Relaxed structures from a DFT study of P on S's site in free-standing monolayer 1T-HfS2

They can include metastable forms and reference structures, such as a clean host or a free molecule. Learned potentials proposed many of the starting structures, and made any amorphous part.

A slab (Hf36PS71, net moment 1 μB), relaxed in HSE06:
108
Lattice="21.8967 0 0 -10.9484 18.9631 0 0 0 19" pbc="T T F"
S 1.81 1.063 8.097
S 5.472 1.055 8.067
S 9.125 1.056 8.061
S 12.772 1.056 8.061
S 16.425 1.055 8.07
S 20.086 1.061 8.096
S 0.001 4.201 8.094
S 3.683 4.233 8.067
S 7.308 4.218 8.069
S 10.948 4.218 8.067
S 14.59 4.217 8.069
S 18.213 4.233 8.066
S -1.825 7.372 8.067
S 1.825 7.373 8.068
S 5.483 7.381 8.069
S 9.126 7.377 8.07
S 12.77 7.377 8.069
S 16.415 7.38 8.068
S -3.652 10.535 8.061
S 0.001 10.535 8.059
S 3.652 10.535 8.063
S 7.302 10.534 8.068
S 10.948 10.533 8.07
S 14.595 10.534 8.067
S -5.476 13.694 8.062
S -1.825 13.695 8.057
S 1.826 13.696 8.058
S 5.476 13.695 8.063
S 9.122 13.688 8.071
S 12.774 13.688 8.07
S 10.948 16.818 8.07
S -7.302 16.857 8.069
S -3.65 16.856 8.058
S 0 16.857 8.058
S 3.651 16.856 8.06
S 7.301 16.858 8.071
Hf 7.302 0 9.491
Hf 10.948 0 9.493
Hf 14.595 0 9.493
Hf 1.865 3.188 9.503
Hf 5.485 3.162 9.507
Hf 9.126 3.162 9.499
Hf 12.769 3.162 9.499
Hf 16.409 3.163 9.508
Hf 20.03 3.186 9.5
Hf -3.657 6.332 9.505
Hf 0.001 6.329 9.509
Hf 3.659 6.333 9.505
Hf 7.304 6.324 9.505
Hf 10.949 6.322 9.504
Hf 14.593 6.325 9.503
Hf -5.477 9.485 9.499
Hf -1.826 9.485 9.491
Hf 1.826 9.485 9.493
Hf 5.478 9.485 9.501
Hf 9.124 9.482 9.505
Hf 12.772 9.482 9.504
Hf -7.298 12.64 9.5
Hf -3.649 12.643 9.493
Hf 0 12.643 9.49
Hf 3.649 12.643 9.494
Hf 7.299 12.64 9.501
Hf 10.948 12.638 9.505
Hf -5.473 15.801 9.493
Hf -1.824 15.802 9.49
Hf 1.824 15.802 9.491
Hf 5.472 15.801 9.495
Hf 9.119 15.793 9.51
Hf 12.777 15.792 9.51
Hf 10.949 18.917 9.505
Hf -7.292 18.96 9.51
Hf 7.292 18.961 9.513
P 0 2.109 10.931
S 3.673 2.106 10.94
S 7.309 2.102 10.933
S 10.949 2.103 10.931
S 14.587 2.103 10.934
S 18.225 2.107 10.941
S -1.834 5.289 10.939
S 1.836 5.291 10.94
S 5.481 5.272 10.938
S 9.126 5.267 10.937
S 12.771 5.267 10.936
S 16.415 5.273 10.939
S -3.65 8.439 10.932
S 0 8.438 10.931
S 3.651 8.438 10.934
S 7.3 8.431 10.938
S 10.949 8.428 10.938
S 14.598 8.431 10.936
S -5.47 11.591 10.931
S -1.823 11.591 10.925
S 1.823 11.591 10.926
S 5.47 11.591 10.933
S 9.122 11.587 10.938
S 12.775 11.587 10.937
S -7.289 14.743 10.935
S -3.646 14.75 10.925
S 0 14.749 10.924
S 3.646 14.749 10.927
S 7.289 14.743 10.936
S 10.948 14.74 10.942
S -9.108 17.892 10.942
S -5.466 17.906 10.931
S -1.824 17.908 10.925
S 1.823 17.908 10.926
S 5.465 17.906 10.934
S 9.109 17.89 10.943

A slab (Hf36PS71, charge -1), relaxed in r2SCAN+rVV10:
108
Lattice="21.7999 0 0 -10.8999 18.8793 0 0 0 19" pbc="T T F"
S 5.44 1.04 8.006
S 9.08 1.041 7.983
S 12.72 1.041 7.984
S 16.359 1.04 8.007
S 3.607 4.181 8.024
S 7.262 4.189 7.977
S 10.901 4.188 7.969
S 14.539 4.189 7.978
S 18.194 4.18 8.025
S -1.804 7.34 8.008
S 1.804 7.34 8.007
S 5.441 7.341 7.978
S 9.08 7.34 7.959
S 12.721 7.34 7.959
S 16.359 7.341 7.979
S -3.625 10.49 7.985
S 0 10.487 7.997
S 3.625 10.49 7.985
S 7.26 10.492 7.969
S 10.9 10.492 7.959
S 14.54 10.492 7.97
S -5.444 13.642 7.985
S -1.815 13.636 7.989
S 1.815 13.636 7.989
S 5.444 13.642 7.985
S 9.08 13.642 7.977
S 12.72 13.643 7.978
S -7.263 16.794 8.007
S -3.635 16.782 7.996
S 0 16.779 7.988
S 3.635 16.782 7.996
S 7.263 16.794 8.006
S 10.9 16.81 8.023
S 1.816 1.049 8.066
S 19.984 1.049 8.066
S 0 4.195 8.066
Hf 7.259 0.005 9.437
Hf 10.9 0.003 9.423
Hf 14.542 0.005 9.437
Hf 5.419 3.147 9.422
Hf 9.074 3.145 9.41
Hf 12.724 3.145 9.411
Hf 16.378 3.149 9.423
Hf -3.62 6.267 9.424
Hf 3.622 6.267 9.423
Hf 7.26 6.289 9.401
Hf 10.9 6.291 9.392
Hf 14.54 6.29 9.402
Hf -5.445 9.434 9.412
Hf -1.818 9.43 9.439
Hf 1.818 9.431 9.438
Hf 5.445 9.434 9.412
Hf 9.081 9.441 9.392
Hf 12.719 9.442 9.392
Hf -7.27 12.595 9.412
Hf -3.635 12.585 9.425
Hf 0 12.583 9.429
Hf 3.636 12.585 9.424
Hf 7.27 12.595 9.411
Hf 10.9 12.595 9.4
Hf -5.459 15.737 9.438
Hf -1.819 15.734 9.427
Hf 1.82 15.735 9.428
Hf 5.459 15.737 9.438
Hf 9.101 15.76 9.422
Hf 12.699 15.759 9.422
Hf 3.618 0.009 9.473
Hf 18.182 0.01 9.473
Hf 0.001 6.277 9.474
Hf 0.001 0.072 9.57
Hf -1.759 3.113 9.571
Hf 1.756 3.114 9.569
S 10.9 2.103 10.85
S 9.087 5.25 10.838
S 12.713 5.25 10.839
S 7.275 8.391 10.839
S 10.9 8.391 10.828
S 14.526 8.391 10.839
S 9.087 11.531 10.839
S 12.713 11.531 10.839
S 3.684 2.089 10.918
S 7.279 2.104 10.859
S 14.521 2.104 10.859
S 18.117 2.089 10.919
S -1.834 5.292 10.919
S 1.834 5.292 10.918
S 5.463 5.252 10.859
S 16.337 5.252 10.86
S -3.645 8.399 10.861
S 0 8.414 10.885
S 3.645 8.398 10.86
S -5.454 11.535 10.851
S -1.819 11.544 10.866
S 1.819 11.544 10.866
S 5.455 11.535 10.851
S -7.266 14.67 10.86
S -3.629 14.68 10.865
S 0 14.685 10.863
S 3.629 14.679 10.865
S 7.266 14.67 10.859
S 10.9 14.669 10.859
S -9.051 17.791 10.918
S -5.43 17.819 10.884
S -1.81 17.83 10.864
S 1.81 17.83 10.865
S 5.43 17.819 10.884
S 9.05 17.79 10.918
P 0.001 2.097 11.041

A slab (Hf36PS71, charge -1), relaxed in HSE06:
108
Lattice="21.8967 0 0 -10.9484 18.9631 0 0 0 19" pbc="T T F"
S 5.466 1.043 8.007
S 9.121 1.045 7.987
S 12.775 1.045 7.987
S 16.431 1.044 8.007
S 3.623 4.198 8.024
S 7.295 4.207 7.978
S 10.948 4.207 7.971
S 14.602 4.207 7.978
S 18.274 4.198 8.024
S -1.811 7.371 8.008
S 1.811 7.372 8.007
S 5.466 7.374 7.977
S 9.121 7.373 7.96
S 12.776 7.373 7.961
S 16.43 7.374 7.978
S -3.641 10.537 7.986
S 0 10.534 7.998
S 3.641 10.537 7.985
S 7.293 10.539 7.97
S 10.948 10.538 7.96
S 14.604 10.538 7.97
S -5.468 13.702 7.986
S -1.823 13.697 7.992
S 1.822 13.697 7.991
S 5.468 13.703 7.985
S 9.12 13.703 7.977
S 12.777 13.703 7.977
S -7.294 16.869 8.007
S -3.65 16.856 7.998
S 0 16.854 7.992
S 3.65 16.857 7.998
S 7.294 16.869 8.007
S 10.948 16.887 8.025
S 1.826 1.054 8.066
S 20.072 1.054 8.066
S 0 4.214 8.067
Hf 7.291 0.005 9.436
Hf 10.948 0.002 9.423
Hf 14.606 0.005 9.436
Hf 5.442 3.162 9.419
Hf 9.114 3.159 9.41
Hf 12.78 3.159 9.41
Hf 16.452 3.163 9.419
Hf 3.637 6.294 9.417
Hf 7.292 6.317 9.397
Hf 10.948 6.318 9.391
Hf 14.605 6.318 9.398
Hf 18.261 6.294 9.418
Hf -5.469 9.476 9.409
Hf -1.826 9.472 9.435
Hf 1.826 9.472 9.435
Hf 5.469 9.476 9.408
Hf 9.121 9.483 9.39
Hf 12.775 9.484 9.391
Hf -3.652 12.641 9.422
Hf 0 12.638 9.427
Hf 3.652 12.641 9.422
Hf -7.302 12.651 9.409
Hf 7.302 12.651 9.408
Hf 10.948 12.651 9.396
Hf -5.483 15.807 9.435
Hf -1.828 15.804 9.428
Hf 1.828 15.804 9.427
Hf 5.483 15.807 9.435
Hf 9.141 15.83 9.418
Hf 12.755 15.829 9.418
Hf 3.634 0.009 9.471
Hf 18.263 0.01 9.471
Hf 0.001 6.303 9.472
Hf 0 0.076 9.568
Hf -1.764 3.125 9.568
Hf 1.762 3.125 9.568
S 10.948 2.112 10.846
S 9.127 5.274 10.833
S 12.769 5.274 10.833
S 7.306 8.428 10.832
S 10.948 8.428 10.823
S 14.591 8.428 10.833
S -5.479 11.586 10.844
S 5.479 11.586 10.844
S 9.128 11.583 10.832
S 12.769 11.583 10.832
S 3.7 2.099 10.912
S 7.31 2.114 10.853
S 14.586 2.114 10.853
S 18.196 2.099 10.912
S -1.843 5.316 10.911
S 1.844 5.316 10.911
S 5.487 5.275 10.851
S 16.41 5.275 10.852
S -3.661 8.435 10.852
S 3.662 8.435 10.852
S 0 8.451 10.879
S -1.827 11.594 10.86
S 1.828 11.594 10.859
S -7.299 14.735 10.852
S -3.646 14.744 10.86
S 0 14.749 10.859
S 3.646 14.744 10.86
S 7.299 14.735 10.852
S 10.948 14.734 10.851
S -9.091 17.87 10.911
S -5.455 17.898 10.879
S -1.819 17.909 10.861
S 1.819 17.909 10.861
S 5.455 17.898 10.878
S 9.091 17.87 10.911
P 0 2.108 11.04

A slab (Hf36PS71, charge -2, net moment 1 μB), relaxed in r2SCAN+rVV10:
108
Lattice="21.7999 0 0 -10.8999 18.8793 0 0 0 19" pbc="T T F"
S 5.44 1.04 8.004
S 9.079 1.041 7.985
S 12.718 1.041 7.98
S 16.357 1.04 8.008
S 3.606 4.18 8.027
S 7.261 4.189 7.981
S 10.898 4.188 7.974
S 14.537 4.188 7.98
S 18.191 4.18 8.026
S -1.807 7.34 8.006
S 1.804 7.34 8.002
S 5.441 7.342 7.979
S 9.079 7.341 7.957
S 12.718 7.341 7.963
S 16.355 7.342 7.975
S -3.627 10.49 7.986
S -0.002 10.488 7.998
S 3.625 10.49 7.985
S 7.259 10.493 7.976
S 10.898 10.493 7.966
S 14.537 10.493 7.976
S -5.447 13.642 7.989
S -1.817 13.637 7.984
S 1.813 13.637 7.99
S 5.444 13.641 7.983
S 9.079 13.643 7.985
S 12.718 13.642 7.982
S -7.265 16.792 8.013
S -3.637 16.781 8
S -0.001 16.778 7.991
S 3.633 16.782 8.001
S 7.262 16.792 8.011
S 10.899 16.809 8.033
S 1.815 1.047 8.067
S 19.982 1.048 8.065
S -0.001 4.194 8.065
Hf 7.263 0.005 9.441
Hf 10.9 0.003 9.428
Hf 14.538 0.005 9.442
Hf 5.421 3.149 9.426
Hf 9.075 3.146 9.416
Hf 12.722 3.146 9.416
Hf 16.375 3.149 9.427
Hf 3.623 6.269 9.425
Hf 7.262 6.291 9.407
Hf 10.898 6.291 9.4
Hf 14.536 6.291 9.406
Hf 18.176 6.269 9.426
Hf -5.447 9.435 9.417
Hf -1.818 9.432 9.439
Hf 1.819 9.434 9.438
Hf 5.445 9.435 9.417
Hf 9.079 9.441 9.402
Hf 12.716 9.442 9.402
Hf -7.27 12.594 9.421
Hf -3.635 12.586 9.428
Hf 0.001 12.584 9.431
Hf 3.635 12.586 9.429
Hf 7.268 12.594 9.42
Hf 10.897 12.593 9.413
Hf -5.457 15.736 9.444
Hf -1.818 15.735 9.431
Hf 1.82 15.735 9.432
Hf 5.456 15.736 9.444
Hf 9.098 15.757 9.432
Hf 12.699 15.756 9.433
Hf 3.62 0.009 9.477
Hf 18.177 0.007 9.478
Hf 0.001 6.279 9.472
Hf -0.001 0.07 9.573
Hf -1.76 3.113 9.571
Hf 1.757 3.114 9.569
S 9.087 5.25 10.848
S 7.273 8.392 10.849
S 10.901 8.391 10.837
S 14.526 8.392 10.847
S 3.682 2.091 10.922
S 7.278 2.105 10.864
S 10.9 2.105 10.857
S 14.522 2.106 10.864
S 18.117 2.091 10.923
S -1.834 5.294 10.923
S 1.833 5.293 10.919
S 5.462 5.253 10.87
S 12.713 5.251 10.853
S 16.338 5.252 10.865
S -3.644 8.399 10.863
S 0 8.414 10.887
S 3.644 8.399 10.862
S -5.453 11.535 10.864
S -1.819 11.543 10.87
S 1.818 11.544 10.877
S 5.454 11.534 10.859
S 9.086 11.531 10.857
S 12.714 11.53 10.851
S -7.265 14.671 10.869
S -3.629 14.68 10.872
S 0 14.685 10.868
S 3.629 14.68 10.874
S 7.266 14.672 10.868
S 10.899 14.671 10.872
S -9.05 17.794 10.929
S -5.43 17.821 10.891
S -1.81 17.831 10.877
S 1.81 17.831 10.873
S 5.429 17.821 10.897
S 9.05 17.795 10.925
P 0 2.102 11.043

A slab (Hf36PS71, charge -2, net moment 1 μB), relaxed in r2SCAN+rVV10:
108
Lattice="21.7999 0 0 -10.8999 18.8793 0 0 0 19" pbc="T T F"
S 5.441 1.041 8.006
S 9.079 1.042 7.987
S 12.719 1.042 7.983
S 16.357 1.041 8.009
S 3.608 4.181 8.026
S 7.262 4.191 7.977
S 10.899 4.19 7.975
S 14.537 4.19 7.977
S 18.191 4.182 8.026
S -1.806 7.34 8.008
S 1.804 7.34 8.003
S 5.441 7.342 7.982
S 9.08 7.342 7.96
S 12.718 7.342 7.966
S 16.357 7.342 7.978
S -3.626 10.491 7.981
S -0.002 10.488 7.997
S 3.626 10.491 7.979
S 7.26 10.493 7.975
S 10.899 10.493 7.959
S 14.538 10.494 7.975
S -5.446 13.643 7.987
S -1.815 13.637 7.985
S 1.813 13.637 7.99
S 5.445 13.641 7.98
S 9.079 13.643 7.982
S 12.719 13.643 7.978
S -7.264 16.793 8.005
S -3.636 16.783 7.998
S 0 16.78 7.984
S 3.633 16.784 7.997
S 7.262 16.794 8.003
S 10.9 16.811 8.027
S 1.816 1.049 8.066
S 19.982 1.05 8.064
S -0.001 4.196 8.064
Hf 7.262 0.005 9.439
Hf 10.901 0.001 9.426
Hf 14.54 0.004 9.44
Hf 9.075 3.146 9.416
Hf 12.723 3.146 9.416
Hf 16.378 3.148 9.427
Hf 5.422 3.151 9.427
Hf -3.622 6.269 9.427
Hf 3.621 6.27 9.426
Hf 7.261 6.293 9.407
Hf 10.898 6.292 9.401
Hf 14.538 6.291 9.407
Hf -5.446 9.435 9.417
Hf -1.817 9.434 9.44
Hf 1.82 9.435 9.439
Hf 5.445 9.435 9.416
Hf 9.08 9.442 9.401
Hf 12.717 9.442 9.401
Hf -7.27 12.593 9.417
Hf -3.635 12.586 9.426
Hf 0.002 12.583 9.428
Hf 3.636 12.585 9.426
Hf 7.269 12.594 9.416
Hf 10.898 12.59 9.408
Hf -5.456 15.735 9.44
Hf -1.818 15.733 9.429
Hf 1.821 15.733 9.428
Hf 5.457 15.732 9.439
Hf 9.1 15.755 9.426
Hf 12.699 15.754 9.427
Hf 3.62 0.008 9.474
Hf 18.179 0.004 9.474
Hf 0.001 6.283 9.475
Hf 0 0.069 9.569
Hf -1.759 3.114 9.57
Hf 1.757 3.115 9.57
S 9.088 5.249 10.846
S 12.713 5.25 10.85
S 10.902 8.389 10.837
S 12.715 11.53 10.846
S 3.684 2.088 10.924
S 7.28 2.103 10.863
S 10.901 2.102 10.86
S 14.523 2.103 10.863
S 18.117 2.088 10.924
S -1.833 5.292 10.923
S 1.834 5.29 10.92
S 5.462 5.252 10.868
S 16.339 5.251 10.864
S -3.643 8.397 10.864
S 0.001 8.413 10.893
S 3.645 8.397 10.863
S 7.273 8.391 10.853
S 14.527 8.391 10.851
S -5.453 11.535 10.86
S -1.817 11.542 10.868
S 1.82 11.543 10.874
S 5.455 11.534 10.855
S 9.086 11.531 10.853
S -7.264 14.67 10.864
S -3.628 14.678 10.874
S 0.002 14.683 10.865
S 3.63 14.678 10.875
S 7.267 14.67 10.863
S 10.9 14.669 10.87
S -9.05 17.792 10.923
S -5.429 17.818 10.887
S -1.809 17.829 10.872
S 1.812 17.829 10.868
S 5.431 17.818 10.891
S 9.052 17.792 10.92
P 0.001 2.096 11.041

A slab (Hf36PS71, charge +2, net moment 1 μB), relaxed in HSE06:
108
Lattice="21.8967 0 0 -10.9484 18.9631 0 0 0 19" pbc="T T F"
S 20.073 0.967 8.014
S 16.388 1.063 8.022
S 0.081 4.258 8.028
S 3.842 4.334 7.98
S 18.188 4.25 7.95
S -1.846 7.398 8.03
S 1.864 7.412 8.023
S 5.556 7.418 8.044
S 3.67 10.545 8.021
S -0.017 10.559 8.016
S 9.125 13.598 8.031
S 1.8 13.708 8.013
S 5.473 13.669 8.015
S 10.943 16.628 7.961
S 7.283 16.804 8.008
S 3.617 16.859 8.009
S 9.09 1.073 8.098
S 12.746 1.07 8.064
S 7.345 4.23 8.112
S 10.961 4.22 8.107
S 14.605 4.215 8.087
S 9.162 7.369 8.106
S 12.792 7.362 8.112
S 16.426 7.367 8.088
S -3.675 10.548 8.066
S 7.334 10.512 8.051
S 10.971 10.501 8.1
S 14.601 10.518 8.103
S 12.784 13.646 8.101
S -5.505 13.715 8.093
S -1.86 13.718 8.051
S -3.698 16.886 8.096
S -0.038 16.876 8.051
S 5.37 1.046 8.188
S -7.341 16.954 8.182
S 1.537 1.224 8.534
Hf 19.956 3.228 9.216
Hf 2.084 3.58 9.43
Hf -0.011 6.414 9.422
Hf 1.819 9.539 9.429
Hf 3.623 12.657 9.436
Hf 5.422 15.779 9.418
Hf 10.715 18.53 9.406
Hf 7.213 18.926 9.407
Hf 7.306 0.015 9.527
Hf 10.938 -0.001 9.502
Hf 16.379 3.144 9.511
Hf 12.767 3.159 9.527
Hf 14.608 6.315 9.544
Hf -3.657 6.366 9.515
Hf 3.763 6.502 9.474
Hf -5.476 9.488 9.527
Hf -1.827 9.524 9.465
Hf 5.507 9.533 9.486
Hf 9.15 9.466 9.542
Hf 7.271 12.588 9.478
Hf 10.959 12.581 9.541
Hf 14.602 12.61 9.545
Hf -3.654 12.652 9.501
Hf -0.017 12.669 9.458
Hf 9.024 15.613 9.455
Hf 12.785 15.713 9.55
Hf -5.484 15.789 9.522
Hf -1.845 15.814 9.496
Hf 1.793 15.804 9.455
Hf 3.612 18.944 9.458
Hf 5.558 3.195 9.564
Hf 9.153 3.173 9.553
Hf 7.357 6.342 9.553
Hf 10.977 6.32 9.556
Hf 12.788 9.457 9.552
Hf -7.265 18.943 9.761
P 0.47 1.831 10.372
S 18.356 2.111 10.806
S -1.778 5.168 10.812
S 14.624 2.077 10.933
S 16.468 5.24 10.937
S 5.483 5.335 10.947
S 1.86 5.431 10.937
S -3.613 8.421 10.936
S 0.008 8.457 10.884
S 3.651 8.504 10.919
S -1.82 11.601 10.913
S 1.814 11.609 10.883
S 5.446 11.608 10.915
S 9.1 11.581 10.949
S 7.237 14.712 10.906
S 10.893 14.709 10.931
S -3.662 14.76 10.943
S -0.011 14.756 10.906
S 3.629 14.751 10.878
S 9.002 17.797 10.917
S -1.839 17.913 10.945
S 1.819 17.899 10.91
S 5.456 17.888 10.873
S 7.318 2.115 10.986
S 10.968 2.092 10.963
S 3.653 2.25 10.976
S 12.8 5.25 10.977
S 9.145 5.273 10.99
S 10.962 8.422 10.987
S 14.625 8.415 10.975
S 7.296 8.456 10.956
S -5.454 11.58 10.96
S 12.777 11.57 10.982
S -7.3 14.729 10.977
S -9.251 17.832 10.962
S -5.465 17.902 11.05

A slab (Hf36PS71, charge +1, net moment 2 μB), relaxed in HSE06:
108
Lattice="21.8967 0 0 -10.9484 18.9631 0 0 0 19" pbc="T T F"
S 20.093 1.049 8.048
S -0.001 4.23 7.993
S 3.738 4.271 8.004
S 18.182 4.253 8.029
S 1.841 7.4 8.033
S 10.945 16.738 8.017
S 1.775 1.066 8.073
S 5.467 1.069 8.082
S 9.122 1.069 8.106
S 12.769 1.07 8.108
S 16.416 1.071 8.089
S 7.316 4.221 8.11
S 10.955 4.219 8.132
S 14.6 4.219 8.131
S -1.852 7.39 8.059
S 5.511 7.392 8.08
S 9.141 7.368 8.127
S 12.778 7.365 8.142
S 16.409 7.372 8.117
S -3.668 10.539 8.089
S 3.664 10.544 8.068
S 7.317 10.523 8.096
S 10.957 10.512 8.122
S 14.592 10.52 8.117
S -0.006 10.551 8.058
S -5.486 13.691 8.092
S -1.834 13.705 8.079
S 1.822 13.705 8.072
S 5.479 13.688 8.075
S 9.125 13.651 8.082
S 12.776 13.659 8.096
S -7.312 16.85 8.072
S 7.295 16.842 8.057
S -3.657 16.864 8.081
S -0.006 16.868 8.087
S 3.644 16.863 8.075
Hf 19.98 3.239 9.327
Hf 1.914 3.274 9.34
Hf 0.007 6.361 9.444
Hf 10.919 18.799 9.391
Hf 7.295 -0.001 9.514
Hf 5.503 3.172 9.531
Hf -3.66 6.371 9.541
Hf 3.674 6.376 9.487
Hf -5.48 9.494 9.545
Hf -1.82 9.505 9.492
Hf 1.827 9.506 9.479
Hf 5.483 9.496 9.518
Hf 3.645 12.648 9.503
Hf 7.292 12.624 9.522
Hf 10.947 12.616 9.545
Hf 14.601 12.629 9.541
Hf -3.649 12.65 9.517
Hf -0.002 12.656 9.503
Hf 9.096 15.743 9.5
Hf -5.474 15.802 9.507
Hf -1.829 15.807 9.516
Hf 1.818 15.804 9.512
Hf 5.463 15.793 9.495
Hf 12.784 15.753 9.518
Hf 7.286 18.943 9.483
Hf -7.302 18.958 9.487
Hf -0.005 18.961 9.531
Hf 3.642 18.952 9.514
Hf 9.13 3.163 9.557
Hf 12.762 3.16 9.563
Hf 16.386 3.152 9.562
Hf 7.311 6.331 9.552
Hf 10.951 6.322 9.58
Hf 14.594 6.324 9.581
Hf 9.128 9.475 9.558
Hf 12.773 9.473 9.572
P 0.097 2.03 10.864
S 3.58 2.138 10.89
S 18.333 2.123 10.89
S -1.791 5.224 10.874
S 1.826 5.279 10.865
S 5.452 5.279 10.948
S 0.006 8.422 10.909
S 3.638 8.44 10.933
S -1.819 11.591 10.94
S 1.82 11.59 10.93
S 7.286 14.743 10.944
S 10.939 14.744 10.948
S -3.658 14.759 10.947
S -0.004 14.752 10.944
S 3.649 14.753 10.938
S -9.151 17.906 10.904
S -5.503 17.922 10.937
S 5.49 17.909 10.933
S 9.12 17.88 10.897
S 7.278 2.103 10.969
S 10.947 2.096 10.986
S 14.613 2.09 10.982
S 9.116 5.264 10.996
S 12.78 5.257 11.007
S 16.452 5.262 10.98
S -3.625 8.435 10.964
S 7.287 8.434 10.977
S 10.947 8.428 11.005
S 14.613 8.432 10.999
S -5.463 11.594 10.971
S 5.462 11.593 10.952
S 9.114 11.589 10.976
S 12.777 11.59 10.986
S -7.298 14.753 10.958
S -1.839 17.911 10.954
S 1.828 17.906 10.954

A slab (Hf36PS71, charge +1), relaxed in HSE06:
108
Lattice="21.8967 0 0 -10.9484 18.9631 0 0 0 19" pbc="T T F"
S 18.266 4.204 7.931
S 20.061 0.884 8.007
S 16.4 1.031 7.994
S 12.747 1.051 8.029
S 10.959 4.208 8.049
S 14.619 4.198 8.015
S 0.142 4.309 8.009
S -1.816 7.406 7.995
S 1.878 7.42 8.033
S 5.532 7.409 8.04
S 12.792 7.363 8.033
S 16.447 7.364 8.014
S 7.322 10.521 8.03
S 14.608 10.528 8.046
S -3.66 10.558 8.027
S -0.009 10.564 8.009
S 3.666 10.55 8.019
S 9.122 13.628 8.037
S -1.857 13.725 8.038
S 1.801 13.709 8.011
S 5.468 13.673 8.018
S 3.619 16.85 8.009
S 7.286 16.787 8.031
S -0.041 16.87 8.039
S 9.074 1.06 8.077
S 7.317 4.221 8.097
S 3.767 4.297 8.072
S 9.147 7.369 8.056
S 10.964 10.516 8.054
S -5.504 13.736 8.074
S 12.776 13.676 8.092
S 10.935 16.713 8.068
S -3.71 16.892 8.098
S 5.336 1.043 8.218
S -7.358 16.982 8.216
S 1.483 1.251 8.682
Hf -1.764 3.126 9.235
Hf 16.455 3.145 9.427
Hf -3.62 6.301 9.427
Hf 14.629 6.303 9.444
Hf -0.013 6.401 9.42
Hf -1.833 9.512 9.449
Hf 1.815 9.534 9.435
Hf 3.623 12.657 9.438
Hf 5.424 15.785 9.434
Hf 7.223 18.935 9.418
Hf 3.62 18.955 9.449
Hf 7.285 0.023 9.535
Hf 10.934 0.006 9.48
Hf 9.147 3.171 9.507
Hf 12.791 3.157 9.466
Hf 7.351 6.335 9.52
Hf 10.984 6.313 9.48
Hf 3.747 6.484 9.493
Hf -5.462 9.468 9.464
Hf 5.502 9.527 9.472
Hf 9.152 9.465 9.495
Hf 12.797 9.455 9.478
Hf 7.273 12.595 9.47
Hf 10.963 12.59 9.516
Hf 14.6 12.616 9.502
Hf -3.662 12.651 9.477
Hf -0.021 12.668 9.451
Hf 9.032 15.637 9.49
Hf -5.501 15.803 9.533
Hf -1.854 15.819 9.489
Hf 1.792 15.808 9.451
Hf 5.527 3.191 9.588
Hf 2.02 3.552 9.6
Hf 12.773 15.742 9.583
Hf 10.707 18.599 9.596
Hf 3.642 0.005 9.83
P 0.336 1.912 10.555
S 18.357 2.11 10.795
S -1.774 5.171 10.796
S 10.98 2.107 10.916
S 14.642 2.101 10.873
S 16.474 5.238 10.861
S 9.163 5.278 10.939
S 12.815 5.258 10.898
S -3.623 8.394 10.873
S 10.975 8.414 10.92
S 14.627 8.398 10.897
S -0.003 8.474 10.878
S 3.658 8.514 10.922
S 7.31 8.455 10.923
S -5.459 11.562 10.913
S -1.831 11.601 10.894
S 1.81 11.617 10.884
S 5.45 11.603 10.908
S 9.107 11.567 10.921
S 12.784 11.55 10.935
S 3.618 14.748 10.884
S 7.229 14.699 10.92
S -3.663 14.753 10.933
S -0.017 14.759 10.899
S -1.835 17.918 10.934
S 1.812 17.908 10.895
S 5.434 17.889 10.877
S 7.346 2.123 10.977
S 5.503 5.351 10.956
S 1.84 5.491 11.005
S -7.29 14.7 10.974
S 10.891 14.682 10.952
S 8.938 17.784 11.003
S 3.717 2.246 11.06
S -9.211 17.78 11.058
S -5.457 17.899 11.069
